Relaxed point defects in La3Al5O12 (Ia-3d)

Each is one defect in a periodic cell, named by the atoms that it adds and removes. Nearby atoms may have rearranged, and its site needn't be the most stable one. Unless it was free, the lattice is the bulk crystal's, which may come from another functional.

One interstitial O atom (Al20La12O49, charge -2), relaxed in r2SCAN:
81
Lattice="6.2002 6.2002 -6.2002 6.2002 6.2002 6.2002 6.2002 -6.2002 -6.2002" pbc="T T T"
O 11.93 0.285 -10.794
Al 9.317 -3.059 -9.311
Al 10.911 0.172 -9.264
O 11.978 1.559 -8.911
O 13.876 2.818 -8.849
O 9.525 1.3 -8.688
Al 12.339 2.939 -7.835
O 8.711 3.55 -7.474
O 8.009 -0.441 -6.764
O 6.751 -4.386 -6.658
O 12.906 4.327 -6.662
O 11.768 1.811 -6.451
Al 9.296 -1.55 -6.228
Al 6.202 -0.038 -6.193
Al 12.367 -0.014 -6.192
La 9.278 1.556 -6.199
Al 9.305 4.664 -6.219
La 15.513 4.657 -6.235
O 6.745 1.792 -5.78
O 8.036 5.783 -5.697
O 14.209 6.611 -5.682
O 10.551 -0.438 -5.631
O 8.774 -2.668 -4.958
O 14.959 2.703 -4.933
O 9.841 3.555 -4.933
Al 6.189 3.104 -4.689
La 12.404 3.135 -4.675
La 6.179 -3.224 -4.572
O 6.644 -0.562 -4.38
O 12.843 0.551 -4.376
O 11.94 5.655 -4.402
O 8.855 1.32 -3.667
O 9.738 7.501 -3.673
O 4.916 2.569 -3.556
O 7.457 3.673 -3.569
O 15.937 4.985 -3.63
O 13.653 8.76 -3.568
Al 9.355 -3.03 -3.139
La 4.657 -0.021 -3.112
Al 7.763 0.009 -3.112
La 10.864 0.079 -3.109
Al 9.268 3.153 -3.127
Al 10.815 6.198 -3.117
La 13.951 6.174 -3.129
La 7.648 6.345 -3.1
O 4.835 -2.373 -2.66
O 11.108 2.603 -2.68
O 13.677 3.657 -2.665
O 8.973 -1.175 -2.557
O 2.682 1.281 -2.566
O 9.671 4.952 -2.547
O 6.631 0.545 -1.841
O 5.739 5.493 -1.758
O 11.957 6.71 -1.832
La 6.186 3.137 -1.585
La 12.39 9.236 -1.587
Al 12.393 3.115 -1.538
O 8.727 2.696 -1.285
O 3.641 3.514 -1.295
O 9.925 8.874 -1.266
O 4.372 -0.401 -0.563
O 10.542 0.439 -0.646
O 8.006 6.668 -0.556
O 11.822 4.362 -0.395
Al 6.189 -0.027 -0.042
Al 9.283 1.547 -0.03
La 3.093 1.558 -0.015
La 9.288 4.659 -0.008
Al 9.308 7.768 -0.007
O 11.834 10.488 0.301
O 5.645 1.833 0.393
O 6.766 4.385 0.432
O 10.564 6.62 0.55
O 9.833 2.646 1.273
Al 6.19 3.107 1.519
O 8.845 4.929 2.512
O 4.933 3.677 2.648
Al 9.271 3.127 3.11
Al 7.757 6.207 3.088
O 6.63 5.637 4.347
Al 6.217 6.143 6.125

One interstitial O atom (Al20La12O49), loosely relaxed in r2SCAN:
81
Lattice="6.2002 6.2002 -6.2002 6.2002 6.2002 6.2002 6.2002 -6.2002 -6.2002" pbc="T T T"
O 11.859 -0.063 -10.713
O 11.934 1.22 -9.919
Al 10.78 -0.015 -9.154
O 13.743 2.65 -8.829
O 9.617 1.265 -8.665
Al 12.41 3.12 -7.752
O 8.749 3.551 -7.49
O 8.004 -0.423 -6.743
O 6.707 -4.373 -6.564
O 11.845 1.834 -6.643
O 12.947 4.397 -6.608
Al 9.305 -1.524 -6.205
Al 12.397 0.009 -6.197
La 9.274 1.578 -6.193
Al 9.305 4.669 -6.218
La 15.513 4.666 -6.184
O 6.752 1.839 -5.788
O 8.017 5.795 -5.701
O 10.565 -0.393 -5.642
O 14.233 6.635 -5.648
O 8.767 -2.633 -4.913
O 14.935 2.687 -4.922
O 9.848 3.554 -4.929
La 6.309 -2.872 -4.656
Al 6.193 3.118 -4.665
La 12.387 3.107 -4.655
O 6.628 -0.464 -4.369
O 12.826 0.574 -4.399
O 11.947 5.661 -4.382
O 8.867 1.317 -3.654
O 9.707 7.492 -3.652
O 15.855 4.923 -3.572
O 4.914 2.576 -3.534
O 7.469 3.675 -3.54
O 13.675 8.76 -3.547
Al 3.109 -3.101 -3.107
Al 9.309 -3.072 -3.073
La 4.629 0.036 -3.082
La 10.835 0.016 -3.129
Al 7.753 0.055 -3.076
Al 9.289 3.128 -3.102
Al 15.47 3.111 -3.083
La 7.723 6.236 -3.079
Al 10.825 6.211 -3.104
La 13.907 6.204 -3.101
O 4.933 -2.52 -2.678
O 11.105 2.558 -2.675
O 13.645 3.632 -2.656
O 8.881 -1.224 -2.54
O 2.659 1.291 -2.545
O 9.703 4.942 -2.544
O 6.617 0.578 -1.812
O 5.755 5.587 -1.758
O 11.947 6.776 -1.83
La 6.2 3.113 -1.555
La 12.401 9.281 -1.585
Al 12.368 3.093 -1.534
O 8.74 2.69 -1.276
O 3.643 3.525 -1.26
O 9.873 8.894 -1.265
O 4.378 -0.399 -0.558
O 10.582 0.436 -0.6
O 8.024 6.636 -0.564
O 11.827 4.419 -0.455
Al 6.2 0.012 -0.001
La 3.106 1.566 0.024
Al 9.314 1.562 -0.006
La 9.296 4.655 0.014
Al 12.381 6.25 -0.018
Al 9.297 7.766 -0.001
O 11.845 10.531 0.33
O 5.641 1.834 0.425
O 6.754 4.391 0.436
O 10.572 6.643 0.558
O 9.854 2.677 1.279
Al 6.197 3.112 1.541
O 8.883 4.94 2.529
O 4.916 3.666 2.665
Al 7.757 6.215 3.059
O 6.63 5.657 4.32
Al 6.236 6.173 6.052

One interstitial O atom (Al20La12O49, charge +2), loosely relaxed in r2SCAN:
81
Lattice="6.2002 6.2002 -6.2002 6.2002 6.2002 6.2002 6.2002 -6.2002 -6.2002" pbc="T T T"
O 12.113 0.666 -10.565
O 9.853 -1.416 -9.253
Al 10.962 0.19 -9.279
O 13.715 2.562 -8.866
O 9.741 1.332 -8.704
Al 12.407 3.093 -7.766
O 8.763 3.525 -7.486
O 8.039 -0.441 -6.765
O 6.756 -4.383 -6.647
O 11.861 1.828 -6.623
O 12.931 4.383 -6.646
La 15.38 4.632 -6.439
Al 6.201 -6.19 -6.196
Al 9.316 -1.574 -6.209
Al 6.213 0.005 -6.213
La 9.294 1.544 -6.195
Al 9.309 4.641 -6.207
O 6.764 1.827 -5.784
O 10.593 -0.432 -5.675
O 8.024 5.752 -5.66
O 14.176 6.658 -5.714
O 8.761 -2.696 -4.932
O 14.997 2.736 -4.924
O 9.862 3.519 -4.928
La 6.25 -3.071 -4.664
La 12.412 3.109 -4.654
Al 6.202 3.088 -4.647
O 6.637 -0.541 -4.405
O 12.844 0.55 -4.381
O 12.007 5.643 -4.38
O 16.08 5.543 -4.33
O 8.894 1.291 -3.667
O 9.758 7.466 -3.667
O 4.917 2.516 -3.526
O 7.48 3.639 -3.516
O 13.689 8.738 -3.525
Al 3.115 -3.094 -3.104
La 4.674 -0.043 -3.098
Al 7.761 0.022 -3.147
La 10.872 0.021 -3.124
Al 9.31 3.095 -3.102
La 7.807 6.187 -3.094
Al 10.886 6.194 -3.1
La 13.963 6.21 -3.097
O 4.944 -2.556 -2.698
O 11.131 2.548 -2.695
O 13.7 3.614 -2.692
O 8.887 -1.271 -2.635
O 2.678 1.212 -2.55
O 9.762 4.914 -2.55
O 6.639 0.551 -1.852
O 5.851 5.727 -1.82
O 12.012 6.756 -1.834
La 6.198 3.113 -1.551
Al 12.403 3.092 -1.565
La 12.422 9.31 -1.551
O 8.769 2.684 -1.283
O 9.88 8.842 -1.311
O 3.655 3.434 -1.234
O 4.388 -0.434 -0.556
O 10.577 0.41 -0.562
O 8.057 6.634 -0.523
O 11.864 4.382 -0.446
Al 6.184 0.007 -0.014
La 3.103 1.514 0.017
Al 9.312 1.546 -0.005
La 9.312 4.645 0.007
Al 6.236 6.21 0.007
Al 9.338 7.759 0.018
O 5.655 1.818 0.417
O 6.762 4.375 0.417
O 11.855 10.586 0.441
O 10.602 6.619 0.553
O 9.864 2.658 1.281
Al 6.213 3.096 1.543
O 8.887 4.897 2.539
O 4.936 3.648 2.668
Al 3.13 3.081 3.054
Al 7.75 6.155 3.092
Al 9.265 9.134 3.127
O 6.621 5.627 4.371

One interstitial O atom (Al20La12O49, charge -1, atomic moments summing to 0.9 μB), loosely relaxed in r2SCAN:
81
Lattice="6.2002 6.2002 -6.2002 6.2002 6.2002 6.2002 6.2002 -6.2002 -6.2002" pbc="T T T"
O 11.875 0.017 -10.729
O 11.955 1.497 -9.297
Al 10.842 0.079 -9.205
O 13.856 2.766 -8.811
O 9.544 1.275 -8.655
Al 12.366 2.997 -7.844
O 8.723 3.554 -7.483
O 8.002 -0.437 -6.751
O 6.718 -4.374 -6.592
O 11.814 1.804 -6.605
O 12.911 4.344 -6.65
Al 9.3 -1.536 -6.215
Al 12.378 -0.013 -6.202
La 9.268 1.563 -6.197
Al 9.301 4.669 -6.221
La 15.505 4.662 -6.216
O 6.745 1.817 -5.783
O 8.023 5.794 -5.697
O 14.219 6.617 -5.67
O 10.554 -0.412 -5.631
O 8.775 -2.646 -4.927
O 14.947 2.692 -4.937
O 9.848 3.55 -4.94
Al 6.191 3.115 -4.675
La 12.394 3.113 -4.688
La 6.269 -3.005 -4.617
O 6.637 -0.525 -4.375
O 12.832 0.568 -4.401
O 11.94 5.648 -4.395
O 8.857 1.321 -3.662
O 9.726 7.497 -3.662
O 7.464 3.678 -3.554
O 15.885 4.948 -3.592
O 13.668 8.759 -3.561
O 4.914 2.576 -3.546
La 4.643 0.011 -3.098
Al 7.759 0.033 -3.093
La 10.851 0.057 -3.12
Al 9.278 3.141 -3.118
Al 15.49 3.127 -3.098
Al 10.818 6.198 -3.113
La 13.927 6.178 -3.12
La 7.68 6.295 -3.093
O 4.874 -2.406 -2.657
O 11.106 2.575 -2.687
O 13.652 3.635 -2.671
O 2.668 1.288 -2.558
O 8.944 -1.183 -2.543
O 9.682 4.944 -2.548
O 6.622 0.558 -1.827
O 11.952 6.745 -1.836
O 5.739 5.525 -1.745
La 6.193 3.123 -1.569
La 12.408 9.264 -1.588
Al 12.374 3.101 -1.544
O 8.738 2.687 -1.278
O 3.636 3.515 -1.273
O 9.928 8.885 -1.262
O 4.369 -0.394 -0.562
O 10.571 0.438 -0.615
O 8.021 6.648 -0.568
O 11.822 4.391 -0.434
Al 6.19 -0.02 -0.026
La 3.104 1.564 0.013
Al 9.302 1.55 -0.011
La 9.29 4.651 0.004
Al 12.388 6.207 -0.013
Al 9.31 7.765 -0.012
O 11.841 10.514 0.314
O 5.643 1.831 0.41
O 6.762 4.386 0.434
O 10.572 6.627 0.552
O 9.858 2.653 1.282
Al 6.197 3.107 1.529
O 8.861 4.935 2.516
O 4.933 3.674 2.658
Al 9.294 3.108 3.1
Al 3.154 3.153 3.102
Al 7.756 6.216 3.064
O 6.631 5.66 4.329
Al 6.224 6.171 6.089

One interstitial O atom (Al20La12O49, charge +1, atomic moments summing to 0.9 μB), loosely relaxed in r2SCAN:
81
Lattice="6.2002 6.2002 -6.2002 6.2002 6.2002 6.2002 6.2002 -6.2002 -6.2002" pbc="T T T"
O 11.847 0.053 -10.705
O 11.797 1.265 -9.975
Al 9.309 3.107 -9.285
Al 10.741 -0.031 -9.093
O 13.712 2.577 -8.848
O 9.607 1.266 -8.639
Al 12.384 3.108 -7.751
O 8.746 3.557 -7.484
O 7.998 -0.43 -6.736
O 6.715 -4.363 -6.555
O 11.838 1.829 -6.636
O 12.94 4.384 -6.625
Al 9.31 -1.523 -6.21
Al 12.401 0.012 -6.194
La 9.261 1.577 -6.178
Al 9.3 4.668 -6.205
La 15.495 4.658 -6.193
O 6.749 1.85 -5.792
O 8.005 5.799 -5.678
O 14.23 6.623 -5.654
O 10.569 -0.394 -5.646
O 8.783 -2.641 -4.912
O 14.94 2.686 -4.927
O 9.844 3.552 -4.919
La 6.349 -2.824 -4.666
Al 6.192 3.123 -4.664
La 12.392 3.116 -4.652
O 6.631 -0.448 -4.373
O 12.821 0.574 -4.401
O 11.951 5.653 -4.383
O 9.706 7.481 -3.656
O 8.872 1.311 -3.639
O 15.872 4.925 -3.586
O 4.92 2.576 -3.529
O 7.47 3.685 -3.533
O 13.686 8.771 -3.544
La 4.644 0.038 -3.082
La 10.833 0.006 -3.142
Al 7.751 0.056 -3.069
Al 9.301 3.116 -3.095
Al 15.477 3.106 -3.088
La 7.774 6.196 -3.059
Al 10.84 6.212 -3.105
La 13.903 6.195 -3.113
O 4.938 -2.528 -2.698
O 11.111 2.547 -2.677
O 13.654 3.632 -2.659
O 8.863 -1.253 -2.555
O 2.666 1.287 -2.545
O 9.707 4.946 -2.539
O 6.615 0.578 -1.807
O 5.782 5.617 -1.779
O 11.955 6.788 -1.834
La 12.41 9.29 -1.579
La 6.207 3.101 -1.548
Al 12.371 3.092 -1.541
O 8.744 2.696 -1.265
O 3.652 3.529 -1.264
O 9.848 8.889 -1.281
O 4.368 -0.401 -0.557
O 10.591 0.432 -0.574
O 8.029 6.623 -0.566
O 11.823 4.418 -0.456
Al 6.195 0.006 -0.001
La 3.108 1.566 0.016
Al 9.302 1.552 -0.011
La 9.29 4.655 0.028
Al 12.375 6.268 -0.026
Al 9.295 7.76 -0.003
O 11.854 10.563 0.349
O 5.64 1.832 0.428
O 6.75 4.389 0.429
O 10.571 6.64 0.553
O 9.869 2.646 1.293
Al 6.202 3.11 1.542
O 8.894 4.939 2.526
O 4.923 3.663 2.67
Al 7.763 6.219 3.048
Al 3.134 3.112 3.108
O 6.634 5.66 4.305
Al 6.253 6.182 6.02
